Relaxed surfaces of CsIrPtAsSi (Imm2)

Miller indices refer to the conventional cell with roughly a = 4.0 Å, b = 4.0 Å, c = 15.0 Å. A slab's termination, or an adsorbate's site, needn't be the most stable one. Unless it was free, the lattice is the bulk crystal's, which may come from another functional.

A (001) slab (4 As, 4 Cs, 4 Ir, 4 Pt and 4 Si atoms), relaxed in r2SCAN with the first 6 atoms held:
20
Lattice="5.6695 0 0 0.0143 5.6695 0 0 0 31.4673" pbc="T T F"
As 0 0 13.372
As 2.842 2.835 13.372
Cs 2.835 0 15.734
Cs 0.007 2.835 15.734
Si 0 0 18.165
Si 2.842 2.835 18.165
Cs 0 0 8.428
Si 2.835 0 10.619
Si 0.007 2.835 10.619
Ir 1.421 1.417 11.937
Pt 4.255 1.419 11.908
Pt 1.429 4.251 11.908
Ir 4.263 4.252 11.937
Pt 1.421 1.417 19.447
Pt 4.263 4.253 19.447
Ir 4.255 1.418 19.476
Ir 1.429 4.251 19.476
As 2.835 0 20.919
As 0.007 2.835 20.919
Cs 2.842 2.835 22.991

A (001) slab (2 As, 2 Cs, 2 Ir, 2 Pt and 2 Si atoms), relaxed in r2SCAN with the first 4 atoms held:
10
Lattice="4.0039 0 0 0 4.014 0 0 0 29.1055" pbc="T T F"
Pt 2.002 0 11.901
Ir 0 2.007 11.934
As 0 0 13.372
Cs 2.002 2.007 15.734
Cs 0 0 8.45
Si 2.002 2.007 10.611
Si 0 0 18.173
Ir 2.002 0 19.485
Pt 0 2.007 19.458
As 2.002 2.007 20.928
